Relaxed point defects in KSi2P3 (C2/c)

Each is one defect in a periodic cell, named by the atoms that it adds and removes. Nearby atoms may have rearranged, and its site needn't be the most stable one. Unless it was free, the lattice is the bulk crystal's, which may come from another functional.

B in place of one Si atom (BK16P48Si31, charge -1), loosely relaxed in r2SCAN:
96
Lattice="0 -10.1688 0 -10.1701 0 0.0014 2.5419 0 -20.9968" pbc="T T T"
P -1.902 -8.261 -19.661
P -4.449 -5.716 -19.661
P -6.988 -3.182 -19.662
P 0.631 -0.634 -19.662
K -6.995 -8.27 -19.617
K 0.651 -5.729 -19.624
K -1.92 -3.167 -19.629
K -4.45 -0.639 -19.615
Si -3.176 -6.989 -18.351
Si 1.908 -1.907 -18.355
Si -0.635 -9.532 -18.346
Si -5.72 -4.449 -18.345
P -4.511 -8.323 -17.125
P 0.698 -8.201 -17.108
P -7.052 -5.782 -17.108
P -1.843 -5.654 -17.124
P 0.573 -3.239 -17.126
P -4.387 -3.117 -17.107
P -1.967 -0.697 -17.109
P -6.93 -0.573 -17.123
Si 1.9 -9.554 -15.738
Si -3.17 -9.513 -15.739
Si -5.699 -6.985 -15.737
Si -0.656 -6.999 -15.74
Si -3.184 -4.469 -15.737
Si -8.256 -4.429 -15.739
Si -5.741 -1.915 -15.739
Si -0.615 -1.9 -15.738
P -7.064 -8.191 -14.382
P 0.709 -5.794 -14.386
P -1.979 -3.104 -14.382
P -4.374 -0.711 -14.385
P -1.828 -8.341 -14.347
P -4.527 -5.642 -14.346
P -6.914 -3.256 -14.347
P 0.559 -0.558 -14.347
Si -5.717 -9.536 -13.163
Si -0.635 -4.452 -13.162
Si -3.178 -6.993 -13.147
Si -8.262 -1.908 -13.146
K 0.634 -8.267 -11.855
K -7.009 -5.734 -11.858
P 0.634 -3.185 -11.852
K -1.912 -0.647 -11.854
P -4.449 -8.273 -11.85
P -1.903 -5.719 -11.848
K -4.46 -3.194 -11.849
P -6.982 -0.635 -11.85
P -0.583 -9.581 -9.108
P -8.284 -6.974 -9.115
P -5.686 -4.547 -9.102
P -3.174 -1.931 -9.115
K -5.763 -9.493 -9.004
K -3.202 -7.006 -9
K -0.621 -4.452 -9.019
K -8.259 -1.889 -9.005
Si 0.68 -8.296 -7.787
Si -6.972 -5.785 -7.764
Si -4.452 -3.217 -7.817
Si -1.897 -0.65 -7.813
P -0.714 -6.927 -6.653
P -5.815 -1.849 -6.666
P -3.25 -9.452 -6.63
P -3.132 -4.57 -6.607
P -8.334 -4.388 -6.612
P -0.541 -1.972 -6.602
P -8.088 -9.49 -6.51
P -5.795 -7.185 -6.452
B -7.054 -8.275 -5.272
Si -1.892 -8.257 -5.253
Si -9.497 -5.794 -5.259
Si -6.986 -3.172 -5.253
Si -1.925 -3.19 -5.262
Si -9.487 -0.572 -5.256
Si -4.527 -0.596 -5.286
Si -4.514 -5.763 -5.224
P -5.811 -9.342 -4.059
P -8.085 -7.062 -4.024
P -0.697 -9.594 -3.867
P -3.236 -7.062 -3.86
P -0.548 -4.401 -3.911
P -8.323 -1.957 -3.879
P -3.144 -1.806 -3.922
P -5.794 -4.492 -3.845
Si -9.478 -8.235 -2.717
Si -1.887 -5.707 -2.672
Si -4.442 -3.139 -2.673
Si -6.971 -0.564 -2.727
K -3.204 -9.52 -1.517
K -5.758 -7.029 -1.511
K -8.266 -4.47 -1.516
K -0.626 -1.891 -1.494
P -8.267 -9.534 -1.363
P -0.574 -6.96 -1.382
P -3.153 -4.413 -1.364
P -5.686 -1.812 -1.385

B in place of one Si atom (BK16P48Si31, charge +1), loosely relaxed in r2SCAN:
96
Lattice="0 -10.1688 0 -10.1701 0 0.0014 2.5419 0 -20.9968" pbc="T T T"
K -4.32 -0.57 -19.658
K -7.009 -8.255 -19.609
P -1.843 -8.224 -19.621
K 0.605 -5.779 -19.6
P -4.438 -5.688 -19.625
K -1.95 -3.224 -19.623
P -6.834 -2.969 -19.604
P 0.69 -0.555 -19.629
Si 1.858 -1.914 -18.356
Si -0.568 -9.47 -18.284
Si -3.206 -7.026 -18.331
Si -5.703 -4.401 -18.318
P 0.563 -3.379 -17.222
P -1.955 -0.691 -17.174
P -4.559 -8.412 -17.12
P -7.04 -5.773 -17.147
P -1.868 -5.699 -17.1
P -4.423 -3.055 -17.056
P 0.787 -8.186 -16.999
P -7.495 -0.732 -16.491
Si -0.612 -1.975 -15.909
Si -5.714 -6.999 -15.764
Si -3.173 -9.571 -15.741
B 1.898 -9.197 -15.732
Si -0.649 -7.012 -15.704
Si -8.258 -4.486 -15.74
Si -3.184 -4.447 -15.74
Si -5.748 -1.986 -15.556
P 1.129 -0.751 -14.976
P -7.156 -8.168 -14.473
P -4.489 -5.678 -14.373
P -1.961 -3.045 -14.424
P -1.802 -8.418 -14.348
P 0.695 -5.781 -14.348
P -6.92 -3.393 -14.25
P -4.385 -0.701 -14.318
Si -5.785 -9.471 -13.217
Si -3.153 -7.021 -13.164
Si -0.653 -4.397 -13.187
Si -8.211 -1.921 -13.137
K 0.67 -8.281 -11.871
P -4.537 -8.199 -11.889
K -6.978 -5.77 -11.872
P -1.884 -5.712 -11.882
K -4.398 -3.238 -11.852
P 0.445 -2.934 -11.91
P -7.01 -0.591 -11.874
K -2.057 -0.55 -11.813
P -0.647 -9.527 -9.136
P -8.266 -6.976 -9.133
K -3.189 -6.974 -9.068
P -5.737 -4.439 -9.138
K -0.618 -4.434 -9.066
K -8.265 -1.896 -9.056
P -3.181 -1.901 -9.126
K -5.707 -9.52 -9.045
Si 0.628 -8.252 -7.837
Si -6.995 -5.711 -7.821
Si -4.46 -3.172 -7.831
Si -1.91 -0.629 -7.82
P -8.189 -9.603 -6.647
P -3.252 -9.451 -6.606
P -5.647 -7.058 -6.611
P -0.72 -6.902 -6.645
P -3.104 -4.524 -6.649
P -8.338 -4.367 -6.604
P -0.56 -1.974 -6.611
P -5.806 -1.819 -6.641
Si -7.013 -8.261 -5.259
Si -1.887 -8.246 -5.254
Si -4.443 -5.695 -5.256
Si 0.626 -5.733 -5.257
Si -6.973 -3.164 -5.25
Si -1.928 -3.179 -5.263
Si -9.528 -0.609 -5.255
Si -4.458 -0.648 -5.256
P -0.698 -9.589 -3.873
P -5.659 -9.46 -3.891
P -3.242 -7.046 -3.886
P -8.197 -6.918 -3.876
P -5.784 -4.51 -3.871
P -0.574 -4.376 -3.893
P -8.328 -1.962 -3.886
P -3.11 -1.836 -3.88
Si -9.53 -8.253 -2.656
Si -1.904 -5.711 -2.663
Si -4.442 -3.173 -2.662
Si -6.99 -0.628 -2.663
K -3.195 -9.521 -1.472
K -8.282 -4.435 -1.453
K -0.639 -1.893 -1.46
K -5.711 -6.974 -1.445
P -5.716 -1.902 -1.353
P -8.257 -9.524 -1.345
P -0.632 -6.977 -1.347
P -3.166 -4.437 -1.344

B in place of one Si atom (BK16P48Si31, atomic moments summing to 0.5 μB), loosely relaxed in r2SCAN:
96
Lattice="0 -10.1688 0 -10.1701 0 0.0014 2.5419 0 -20.9968" pbc="T T T"
P 0.648 -0.662 -19.666
K -7.03 -8.317 -19.56
P -1.826 -8.223 -19.642
P -4.423 -5.721 -19.65
K 0.644 -5.719 -19.568
K -1.895 -3.183 -19.571
P -6.975 -3.131 -19.642
K -4.474 -0.643 -19.549
Si -0.565 -9.522 -18.359
Si -5.727 -4.452 -18.372
Si -3.15 -6.997 -18.334
Si 1.934 -1.869 -18.297
P -4.499 -8.36 -17.159
P -7.074 -5.799 -17.108
P -1.809 -5.692 -17.092
P 0.571 -3.254 -17.138
P -4.426 -3.113 -17.09
P -1.933 -0.678 -17.094
P -7.066 -0.47 -16.983
P 0.772 -8.4 -16.888
Si -5.758 -7.086 -15.762
B 1.903 -9.615 -15.721
Si -3.186 -9.525 -15.727
Si -0.63 -7.05 -15.681
Si -3.187 -4.481 -15.74
Si 1.896 -4.437 -15.729
Si -5.803 -1.872 -15.729
Si -0.563 -1.884 -15.73
P -7.191 -8.353 -14.54
P 0.673 -0.468 -14.474
P 0.71 -5.796 -14.352
P -4.577 -5.681 -14.391
P -1.983 -3.09 -14.399
P -4.394 -0.716 -14.378
P -1.856 -8.366 -14.309
P -6.927 -3.267 -14.338
Si -5.794 -9.529 -13.222
Si -3.225 -6.991 -13.168
Si -0.663 -4.439 -13.178
Si -8.293 -1.87 -13.201
K -7.018 -5.741 -11.951
K 0.676 -8.31 -11.939
P -4.556 -8.232 -11.898
P -1.941 -5.711 -11.875
K -4.461 -3.183 -11.924
P 0.574 -3.116 -11.892
P -6.978 -0.667 -11.869
K -1.911 -0.641 -11.948
K -5.728 -9.537 -9.101
P -0.648 -9.534 -9.15
P -8.269 -6.98 -9.146
K -3.203 -7.003 -9.111
P -5.733 -4.454 -9.149
K -0.642 -4.442 -9.106
K -8.273 -1.91 -9.103
P -3.18 -1.899 -9.147
Si 0.628 -8.26 -7.852
Si -4.455 -3.178 -7.852
Si -6.997 -5.719 -7.833
Si -1.911 -0.634 -7.835
P -8.192 -9.609 -6.653
P -0.718 -6.912 -6.651
P -3.106 -4.527 -6.654
P -5.801 -1.83 -6.651
P -3.253 -9.459 -6.614
P -5.651 -7.064 -6.615
P -8.339 -4.374 -6.613
P -0.565 -1.978 -6.616
Si -7.014 -8.27 -5.264
Si -1.889 -8.254 -5.26
Si -4.444 -5.7 -5.261
Si 0.626 -5.74 -5.263
Si -6.974 -3.169 -5.259
Si -1.929 -3.186 -5.265
Si -4.459 -0.656 -5.263
Si -9.529 -0.616 -5.261
P -0.698 -9.595 -3.878
P -5.659 -9.47 -3.895
P -3.241 -7.052 -3.891
P -8.2 -6.928 -3.88
P -5.785 -4.511 -3.877
P -0.575 -4.386 -3.895
P -8.327 -1.967 -3.89
P -3.116 -1.844 -3.882
Si -9.532 -8.26 -2.654
Si -1.906 -5.719 -2.662
Si -4.45 -3.176 -2.654
Si -6.991 -0.634 -2.661
K -3.18 -9.537 -1.437
K -5.711 -6.998 -1.432
K -8.267 -4.444 -1.426
K -0.632 -1.912 -1.444
P -8.256 -9.531 -1.344
P -0.633 -6.986 -1.345
P -3.174 -4.449 -1.346
P -5.722 -1.902 -1.343

Sb in place of one Si atom (K16P48SbSi31, charge +1), loosely relaxed in r2SCAN:
96
Lattice="0 -10.1688 0 -10.1701 0 0.0014 2.5419 0 -20.9968" pbc="T T T"
P -1.904 -8.263 -19.66
P -4.451 -5.717 -19.658
P -6.989 -3.177 -19.658
P 0.633 -0.633 -19.657
K -6.989 -8.268 -19.528
K 0.647 -5.729 -19.532
K -1.905 -3.185 -19.529
K -4.438 -0.645 -19.532
Si -3.178 -6.991 -18.35
Si 1.907 -1.906 -18.35
Si -0.637 -9.533 -18.344
Si -5.72 -4.448 -18.344
P -4.512 -8.326 -17.13
P 0.695 -8.201 -17.11
P -7.052 -5.783 -17.115
P -1.845 -5.657 -17.127
P 0.574 -3.243 -17.13
P -4.389 -3.115 -17.11
P -1.968 -0.699 -17.114
P -6.93 -0.572 -17.125
Si -3.173 -9.516 -15.751
Si -0.615 -1.903 -15.751
Si 1.899 -9.554 -15.746
Si -5.7 -6.986 -15.749
Si -0.659 -6.999 -15.746
Si -3.184 -4.468 -15.747
Si -8.256 -4.432 -15.749
Si -5.741 -1.913 -15.746
P -1.836 -8.342 -14.36
P -7.065 -8.188 -14.396
P 0.709 -5.795 -14.397
P -4.528 -5.642 -14.361
P -6.914 -3.258 -14.36
P -1.975 -3.105 -14.395
P -4.377 -0.705 -14.395
P 0.558 -0.565 -14.361
Si -5.722 -9.53 -13.18
Si -3.182 -6.99 -13.166
Si -0.631 -4.45 -13.179
Si -8.261 -1.911 -13.165
K 0.601 -8.296 -12.049
K -7.001 -5.727 -12
K -4.404 -3.139 -12.045
K -1.916 -0.644 -11.966
P -4.46 -8.259 -11.862
P -1.901 -5.717 -11.87
P 0.64 -3.189 -11.861
P -6.986 -0.633 -11.87
P -8.381 -7.114 -9.287
P -5.605 -4.325 -9.29
K -3.112 -7.038 -9.156
K -0.698 -4.408 -9.15
K -8.31 -1.834 -9.153
K -5.673 -9.603 -9.148
P -0.662 -9.553 -9.143
P -3.155 -1.887 -9.139
Sb -6.99 -5.72 -7.875
Si 0.595 -8.304 -7.834
Si -4.411 -3.138 -7.832
Si -1.907 -0.635 -7.815
P -8.184 -9.621 -6.643
P -3.25 -9.462 -6.579
P -0.721 -6.91 -6.646
P -3.093 -4.531 -6.647
P -0.565 -1.98 -6.581
P -5.801 -1.82 -6.643
P -5.492 -7.22 -6.55
P -8.49 -4.222 -6.547
Si -7.006 -8.309 -5.224
Si -1.875 -8.254 -5.234
Si -4.402 -5.708 -5.224
Si 0.588 -5.733 -5.223
Si -1.939 -3.187 -5.235
Si -6.977 -3.132 -5.222
Si -4.458 -0.665 -5.231
Si -9.528 -0.608 -5.232
P -0.688 -9.587 -3.852
P -5.655 -9.49 -3.854
P -3.219 -7.059 -3.856
P -8.184 -6.912 -3.884
P -5.798 -4.53 -3.885
P -0.596 -4.381 -3.855
P -8.33 -1.949 -3.854
P -3.125 -1.854 -3.851
Si -9.52 -8.247 -2.636
Si -1.906 -5.721 -2.613
Si -4.463 -3.194 -2.637
Si -6.991 -0.636 -2.612
K -3.18 -9.528 -1.39
K -5.722 -6.985 -1.387
K -8.269 -4.442 -1.39
K -0.639 -1.897 -1.387
P -8.244 -9.506 -1.321
P -0.606 -6.973 -1.32
P -3.205 -4.468 -1.321
P -5.737 -1.935 -1.321

Sb in place of one Si atom (K16P48SbSi31, charge -1), relaxed in r2SCAN:
96
Lattice="0 -10.1688 0 -10.1701 0 0.0014 2.5419 0 -20.9968" pbc="T T T"
P -1.924 -8.268 -19.659
P -4.465 -5.719 -19.659
P 0.62 -0.637 -19.66
K -7.003 -8.246 -19.605
K 0.602 -5.71 -19.578
P -7.015 -3.181 -19.646
K -1.927 -3.163 -19.604
K -4.453 -0.637 -19.589
Si -3.191 -6.993 -18.351
Si -0.648 -9.534 -18.349
Si -5.735 -4.452 -18.342
Si 1.89 -1.903 -18.344
P -4.522 -8.326 -17.122
P 0.688 -8.204 -17.114
P -7.061 -5.787 -17.107
P -1.855 -5.66 -17.127
P 0.561 -3.243 -17.121
P -4.4 -3.118 -17.112
P -1.975 -0.7 -17.11
P -6.94 -0.57 -17.124
Si 1.891 -9.551 -15.741
Si -3.178 -9.516 -15.743
Si -5.709 -6.986 -15.736
Si -0.663 -7.002 -15.746
Si -3.194 -4.469 -15.745
Si -8.263 -4.433 -15.741
Si -5.751 -1.915 -15.743
Si -0.624 -1.9 -15.74
P -1.832 -8.346 -14.354
P -7.073 -8.19 -14.383
P 0.705 -5.802 -14.392
P -4.53 -5.644 -14.35
P -6.917 -3.262 -14.353
P -1.989 -3.106 -14.392
P -4.384 -0.711 -14.39
P 0.553 -0.559 -14.351
Si -5.727 -9.535 -13.17
Si -3.178 -6.996 -13.158
Si -0.64 -4.454 -13.184
Si -8.264 -1.912 -13.159
P -4.459 -8.267 -11.862
K 0.663 -8.276 -11.855
K -6.987 -5.745 -11.866
P -1.894 -5.719 -11.868
K -4.435 -3.179 -11.901
P 0.623 -3.191 -11.873
P -6.99 -0.636 -11.86
K -1.913 -0.645 -11.901
P -0.777 -9.443 -9.168
P -5.803 -4.319 -9.186
P -3.133 -1.929 -9.178
P -8.149 -7.094 -9.102
K -3.08 -6.978 -9.128
K -8.282 -2.019 -9.15
K -5.657 -9.59 -9.043
K -0.553 -4.52 -9.009
Si -4.422 -3.172 -7.873
Si 0.657 -8.357 -7.85
Si -6.907 -5.719 -7.849
Si -1.902 -0.659 -7.842
P -8.276 -9.966 -6.884
P -5.327 -6.96 -6.835
P -3.03 -4.498 -6.685
P -5.755 -1.826 -6.655
P -3.23 -9.487 -6.598
P -0.576 -6.949 -6.566
P -8.3 -4.47 -6.56
P -0.577 -2.034 -6.616
Sb -7.206 -8.054 -5.447
Si -1.847 -8.276 -5.267
Si -4.339 -5.681 -5.34
Si -6.936 -3.185 -5.299
Si -1.959 -3.158 -5.257
Si -9.523 -0.696 -5.317
Si -4.466 -0.64 -5.231
Si -9.506 -5.735 -5.093
P -5.736 -4.549 -3.96
P -0.64 -9.619 -3.912
P -5.688 -9.451 -3.881
P -3.229 -7.062 -3.94
P -8.307 -2.013 -3.928
P -0.634 -4.35 -3.844
P -3.135 -1.837 -3.848
P -8.324 -6.685 -3.413
Si -4.473 -3.199 -2.669
Si -7.031 -0.633 -2.687
Si -1.957 -5.744 -2.635
Si -9.617 -8.253 -2.55
K -3.247 -9.571 -1.497
K -5.701 -6.983 -1.48
K -0.676 -1.903 -1.482
K -8.213 -4.248 -1.373
P -5.746 -1.901 -1.37
P -8.33 -9.608 -1.316
P -0.899 -7.141 -1.266
P -3.255 -4.486 -1.329

Sb in place of one Si atom (K16P48SbSi31, atomic moments summing to 0.5 μB), relaxed in r2SCAN:
96
Lattice="0 -10.1688 0 -10.1701 0 0.0014 2.5419 0 -20.9968" pbc="T T T"
P -1.92 -8.27 -19.654
P -4.465 -5.723 -19.651
P 0.624 -0.638 -19.653
K -6.997 -8.257 -19.568
P -7.009 -3.182 -19.647
K -1.913 -3.181 -19.564
K -4.447 -0.643 -19.562
K 0.62 -5.724 -19.549
Si -0.646 -9.535 -18.341
Si -3.189 -6.995 -18.344
Si -5.734 -4.451 -18.338
Si 1.896 -1.906 -18.34
P -4.522 -8.328 -17.122
P 0.691 -8.202 -17.113
P -7.062 -5.788 -17.108
P -1.852 -5.658 -17.127
P 0.563 -3.244 -17.122
P -4.395 -3.116 -17.113
P -1.976 -0.702 -17.11
P -6.935 -0.57 -17.125
Si 1.893 -9.552 -15.743
Si -3.176 -9.516 -15.744
Si -5.707 -6.986 -15.74
Si -0.663 -7.002 -15.746
Si -3.193 -4.469 -15.745
Si -8.261 -4.432 -15.742
Si -5.748 -1.916 -15.744
Si -0.622 -1.9 -15.741
P -1.832 -8.344 -14.355
P -7.072 -8.189 -14.388
P 0.704 -5.799 -14.394
P -4.531 -5.643 -14.353
P -6.917 -3.261 -14.353
P -1.988 -3.105 -14.393
P -4.382 -0.712 -14.392
P 0.553 -0.558 -14.353
Si -5.726 -9.535 -13.176
Si -3.179 -6.993 -13.162
Si -0.639 -4.451 -13.185
Si -8.264 -1.909 -13.161
P -4.461 -8.264 -11.867
K 0.651 -8.267 -11.906
K -6.992 -5.733 -11.908
P -1.898 -5.716 -11.87
K -4.437 -3.174 -11.924
P 0.625 -3.187 -11.873
P -6.991 -0.633 -11.863
K -1.912 -0.641 -11.928
P -0.724 -9.476 -9.169
K -3.106 -6.993 -9.16
P -5.79 -4.339 -9.18
K -8.287 -1.966 -9.157
P -3.152 -1.903 -9.172
K -5.669 -9.578 -9.101
P -8.183 -7.063 -9.12
K -0.584 -4.49 -9.083
Si 0.628 -8.297 -7.86
Si -6.958 -5.693 -7.863
Si -4.435 -3.156 -7.872
Si -1.907 -0.643 -7.843
P -8.297 -9.853 -6.818
P -5.392 -6.932 -6.819
P -3.044 -4.49 -6.696
P -3.247 -9.484 -6.599
P -0.65 -6.925 -6.607
P -8.327 -4.427 -6.585
P -0.579 -2.018 -6.624
P -5.771 -1.818 -6.644
Si -1.87 -8.27 -5.271
Sb -7.062 -8.165 -5.337
Si -4.351 -5.653 -5.329
Si -6.953 -3.182 -5.289
Si -1.942 -3.171 -5.267
Si 0.612 -0.681 -5.292
Si 0.618 -5.72 -5.173
Si -4.431 -0.68 -5.229
P -0.689 -9.624 -3.898
P -3.244 -7.054 -3.942
P -5.756 -4.546 -3.944
P -0.625 -4.365 -3.863
P -8.322 -2.002 -3.921
P -5.591 -9.534 -3.787
P -3.114 -1.87 -3.843
P -8.329 -6.756 -3.569
Si -4.469 -3.218 -2.655
Si -7.026 -0.675 -2.651
Si -9.611 -8.29 -2.586
Si -1.947 -5.744 -2.648
K -3.186 -9.549 -1.412
K -5.713 -6.99 -1.418
K -8.232 -4.334 -1.368
K -0.674 -1.938 -1.428
P -8.304 -9.586 -1.328
P -0.773 -7.063 -1.294
P -3.232 -4.498 -1.329
P -5.749 -1.947 -1.346

Al in place of one Si atom (AlK16P48Si31, charge +1), loosely relaxed in r2SCAN:
96
Lattice="0 -10.1688 0 -10.1701 0 0.0014 2.5419 0 -20.9968" pbc="T T T"
P -4.445 -5.728 -19.653
P -1.901 -8.27 -19.647
P -6.987 -3.184 -19.644
P 0.65 -0.637 -19.639
K -6.979 -8.273 -19.53
K 0.653 -5.747 -19.525
K -1.887 -3.199 -19.519
K -4.436 -0.66 -19.526
Si -0.629 -9.538 -18.331
Si -3.172 -6.994 -18.339
Si -5.712 -4.456 -18.337
Si 1.919 -1.912 -18.331
P -4.505 -8.33 -17.12
P 0.705 -8.201 -17.108
P -7.044 -5.785 -17.105
P -1.837 -5.657 -17.122
P 0.582 -3.245 -17.117
P -4.381 -3.117 -17.11
P -1.961 -0.703 -17.105
P -6.918 -0.573 -17.117
Si -8.259 -9.549 -15.739
Si -3.162 -9.517 -15.74
Si -5.691 -6.985 -15.74
Si -0.646 -6.997 -15.741
Si -3.175 -4.464 -15.743
Si -8.244 -4.431 -15.737
Si -5.729 -1.914 -15.737
Si -0.605 -1.9 -15.738
P -1.819 -8.34 -14.355
P -7.058 -8.183 -14.386
P 0.721 -5.795 -14.389
P -4.518 -5.637 -14.355
P -1.972 -3.1 -14.388
P -4.365 -0.71 -14.384
P 0.567 -0.553 -14.354
P -6.903 -3.255 -14.349
Si -5.713 -9.531 -13.178
Si -3.167 -6.986 -13.168
Si -0.621 -4.443 -13.183
Si -8.252 -1.901 -13.161
K 0.654 -8.25 -11.951
K -4.423 -3.157 -11.958
K -1.897 -0.617 -11.955
P -4.447 -8.258 -11.871
K -6.986 -5.704 -11.949
P -1.882 -5.716 -11.873
P 0.64 -3.175 -11.868
P -6.978 -0.625 -11.861
K -3.16 -6.953 -9.223
K -0.674 -4.363 -9.159
P -5.775 -4.31 -9.18
K -8.246 -1.93 -9.155
P -0.495 -9.639 -9.104
K -5.688 -9.515 -9.145
P -8.213 -7.013 -9.131
P -3.177 -1.83 -9.149
Si 0.575 -8.167 -7.868
Si -6.948 -5.672 -7.87
Si -4.492 -3.071 -7.86
Si -1.89 -0.626 -7.811
P -5.404 -6.943 -6.828
P -0.905 -6.886 -6.762
P -8.351 -4.376 -6.672
P -3.074 -4.391 -6.698
P -3.278 -9.517 -6.568
P -0.513 -1.932 -6.571
P -5.843 -1.757 -6.578
P -8.499 -9.063 -6.037
Si 0.51 -5.747 -5.443
Al -6.394 -8.313 -5.287
Si -1.959 -8.252 -5.262
Si -4.382 -5.612 -5.347
Si -7.036 -3.169 -5.259
Si -1.867 -3.186 -5.252
Si -4.379 -0.754 -5.16
Si 0.508 -0.607 -5.073
P -8.464 -7.47 -4.494
P -3.277 -6.999 -3.932
P -5.853 -4.591 -3.938
P -0.526 -4.453 -3.929
P -0.9 -9.618 -3.759
P -8.345 -1.962 -3.837
P -3.083 -1.977 -3.805
P -5.412 -9.606 -3.676
Si -1.895 -5.737 -2.677
Si -9.582 -8.349 -2.638
Si -4.502 -3.293 -2.633
Si -6.947 -0.69 -2.614
P -8.209 -9.509 -1.355
K -5.701 -7.018 -1.381
P -0.499 -6.897 -1.384
K -8.26 -4.425 -1.36
K -0.674 -1.989 -1.354
K -3.154 -9.565 -1.298
P -3.181 -4.526 -1.335
P -5.777 -2.052 -1.299

Al in place of one Si atom (AlK16P48Si31, atomic moments summing to 0.3 μB), loosely relaxed in r2SCAN:
96
Lattice="0 -10.1688 0 -10.1701 0 0.0014 2.5419 0 -20.9968" pbc="T T T"
P -1.906 -8.259 -19.667
P -4.45 -5.712 -19.674
P -6.987 -3.176 -19.667
P 0.634 -0.629 -19.678
K -6.992 -8.256 -19.567
K -1.912 -3.179 -19.567
K 0.639 -5.726 -19.539
K -4.446 -0.641 -19.539
Si -0.635 -9.532 -18.362
Si -3.18 -6.988 -18.364
Si -5.72 -4.446 -18.358
Si 1.904 -1.902 -18.369
P 0.57 -3.242 -17.153
P -4.518 -8.324 -17.15
P 0.695 -8.2 -17.126
P -7.054 -5.783 -17.134
P -1.846 -5.653 -17.144
P -4.388 -3.114 -17.125
P -1.969 -0.698 -17.134
P -6.932 -0.569 -17.145
Si 1.897 -9.555 -15.763
Si -3.175 -9.513 -15.772
Si -5.703 -6.984 -15.766
Si -0.662 -6.998 -15.764
Si -3.187 -4.469 -15.76
Si -8.259 -4.429 -15.77
Si -5.747 -1.913 -15.764
Si -0.615 -1.902 -15.77
P -1.84 -8.341 -14.379
P -7.067 -8.187 -14.413
P 0.708 -5.794 -14.418
P -4.532 -5.643 -14.375
P -6.917 -3.26 -14.379
P -1.973 -3.105 -14.415
P -4.38 -0.703 -14.419
P 0.557 -0.566 -14.378
Si -5.723 -9.529 -13.195
Si -3.184 -6.99 -13.18
Si -0.631 -4.452 -13.195
Si -8.262 -1.913 -13.179
K 0.576 -8.318 -12.029
K -6.998 -5.726 -11.993
K -4.386 -3.114 -12.03
P -4.455 -8.266 -11.878
P -1.902 -5.718 -11.893
P 0.633 -3.185 -11.879
P -6.987 -0.633 -11.893
K -1.912 -0.639 -11.925
P -8.407 -7.129 -9.369
P -5.585 -4.303 -9.373
P -0.673 -9.562 -9.136
K -5.753 -9.541 -9.122
K -3.169 -6.958 -9.128
K -0.65 -4.476 -9.125
K -8.24 -1.886 -9.129
P -3.149 -1.872 -9.133
Al -6.997 -5.714 -8.354
Si 0.613 -8.28 -7.886
Si -4.434 -3.157 -7.885
Si -1.909 -0.633 -7.808
P -8.195 -9.584 -6.632
P -3.289 -9.421 -6.615
P -0.689 -6.918 -6.633
P -3.129 -4.52 -6.633
P -0.527 -2.016 -6.618
P -5.795 -1.853 -6.631
P -6.196 -6.515 -6.232
P -7.784 -4.928 -6.228
Si -1.902 -8.245 -5.276
Si -1.913 -3.193 -5.278
Si -9.52 -0.631 -5.275
Si -4.465 -0.639 -5.277
Si -7.181 -8.272 -5.143
Si -9.545 -5.91 -5.142
Si -4.44 -5.531 -5.142
Si -6.802 -3.167 -5.142
P -0.728 -9.625 -3.901
P -5.682 -9.446 -3.909
P -3.264 -7.027 -3.907
P -0.548 -4.41 -3.912
P -8.3 -1.993 -3.908
P -3.086 -1.814 -3.903
P -8.288 -7.016 -3.656
P -5.695 -4.424 -3.656
Si -1.905 -5.718 -2.648
Si -6.991 -0.635 -2.648
Si -9.635 -8.365 -2.542
Si -4.346 -3.075 -2.544
K -3.187 -9.522 -1.451
K -5.7 -7.013 -1.413
K -8.287 -4.424 -1.416
K -0.629 -1.914 -1.448
P -8.322 -9.647 -1.29
P -0.748 -7.051 -1.293
P -3.063 -4.386 -1.291
P -5.659 -1.792 -1.292
